Relaxed structures: Ba4PbAt4

The outermost plane of At on both faces of a (001) film of Ba4PbAt4 was replaced by Cl, Br or I. The film has 9 atoms in its cell. They relaxed, at the in-plane lattice that an earlier step gave it.

A (001) film of Ba4PbAt4, about 11 Å thick (on the ordered crystal's own axes), relaxed in PBEsol (VASP):
9
Lattice="5.0897 0 0 -2.5449 8.3884 0 0 0 21.7901" pbc="T T F"
At 2.545 5.21 6.54
Ba 0 7.154 7.909
At 0 1.204 8.763
Ba 2.545 3.724 9.81
Pb 0 5.741 10.895
Ba 2.545 7.757 11.98
At 2.545 1.889 13.027
Ba 0 4.327 13.881
At 2.545 6.271 15.25

A (001) film of Ba4PbAt4, about 11 Å thick (on the ordered crystal's own axes), relaxed in r2SCAN (VASP):
9
Lattice="5.0897 0 0 -2.5449 8.3884 0 0 0 21.7901" pbc="T T F"
At 2.545 5.037 6.434
Ba 0 7.054 7.822
At 0 1.19 8.596
Ba 2.545 3.681 9.84
Pb 0 5.741 10.895
Ba 2.545 7.8 11.95
At 2.545 1.903 13.194
Ba 0 4.427 13.968
At 2.545 6.444 15.356

A (001) film of Ba4PbAt4, about 11 Å thick (on the ordered crystal's own axes), with Cl for the outermost At, relaxed in PBEsol (VASP):
9
Lattice="5.0897 0 0 -2.5449 8.3884 0 0 0 21.7114" pbc="T T F"
Cl 2.545 5.591 7.147
Ba 0 7.08 7.883
At 0 1.182 8.75
Ba 2.545 3.781 9.687
Pb 0 5.741 10.856
Ba 2.545 7.7 12.025
At 2.545 1.911 12.961
Ba 0 4.401 13.829
Cl 2.545 5.891 14.564

A (001) film of Ba4PbAt4, about 11 Å thick (on the ordered crystal's own axes), with Cl for the outermost At, relaxed in r2SCAN (VASP):
9
Lattice="5.0897 0 0 -2.5449 8.3884 0 0 0 21.7114" pbc="T T F"
Cl 2.545 5.418 7.041
Ba 0 6.973 7.793
At 0 1.173 8.549
Ba 2.545 3.727 9.727
Pb 0 5.741 10.856
Ba 2.545 7.754 11.984
At 2.545 1.919 13.162
Ba 0 4.509 13.919
Cl 2.545 6.063 14.67

A (001) film of Ba4PbAt4, about 11 Å thick (on the ordered crystal's own axes), with Br for the outermost At, relaxed in PBEsol (VASP):
9
Lattice="5.0897 0 0 -2.5449 8.3884 0 0 0 21.7114" pbc="T T F"
Br 2.545 5.468 6.929
Ba 0 7.111 7.878
At 0 1.188 8.744
Ba 2.545 3.756 9.722
Pb 0 5.741 10.856
Ba 2.545 7.725 11.989
At 2.545 1.905 12.967
Ba 0 4.37 13.834
Br 2.545 6.013 14.782

A (001) film of Ba4PbAt4, about 11 Å thick (on the ordered crystal's own axes), with Br for the outermost At, relaxed in r2SCAN (VASP):
9
Lattice="5.0897 0 0 -2.5449 8.3884 0 0 0 21.7114" pbc="T T F"
Br 2.545 5.294 6.825
Ba 0 7.009 7.79
At 0 1.18 8.556
Ba 2.545 3.707 9.757
Pb 0 5.741 10.856
Ba 2.545 7.774 11.954
At 2.545 1.913 13.156
Ba 0 4.473 13.922
Br 2.545 6.187 14.886

A (001) film of Ba4PbAt4, about 11 Å thick (on the ordered crystal's own axes), with I for the outermost At, relaxed in PBEsol (VASP):
9
Lattice="5.0897 0 0 -2.5449 8.3884 0 0 0 21.7114" pbc="T T F"
I 2.545 5.283 6.622
Ba 0 7.146 7.872
At 0 1.199 8.731
Ba 2.545 3.731 9.759
Pb 0 5.741 10.856
Ba 2.545 7.75 11.952
At 2.545 1.894 12.98
Ba 0 4.335 13.84
I 2.545 6.199 15.09

A (001) film of Ba4PbAt4, about 11 Å thick (on the ordered crystal's own axes), with I for the outermost At, relaxed in r2SCAN (VASP):
9
Lattice="5.0897 0 0 -2.5449 8.3884 0 0 0 21.7114" pbc="T T F"
I 2.545 5.107 6.515
Ba 0 7.046 7.785
At 0 1.188 8.558
Ba 2.545 3.686 9.791
Pb 0 5.741 10.856
Ba 2.545 7.795 11.92
At 2.545 1.905 13.154
Ba 0 4.435 13.927
I 2.545 6.374 15.196
